Relaxed crystal structures

AgZn2BO4 (I-4), relaxed in r2SCAN:
{"group": "I-4", "cell": {"a": 4.297, "c": 9.148}, "sites": [["Ag", "2a", 0, 0, 0], ["Zn", "2c", 0, 0.5, 0.25], ["Zn", "2b", 0, 0, 0.5], ["B", "2d", 0, 0.5, 0.75], ["O", "8g", 0.1703, 0.2694, 0.6577]]}

Ba3(BO3)As (P63/mmc), relaxed in HSEsol:
{"group": "P6_3/mmc", "cell": {"a": 5.472, "c": 13.739}, "sites": [["Ba", "2b", 0, 0, 0.25], ["Ba", "4f", "1/3", "2/3", 0.6021], ["B", "2c", "1/3", "2/3", 0.25], ["As", "2a", 0, 0, 0], ["O", "6h", 0.479, 0.958, 0.25]]}
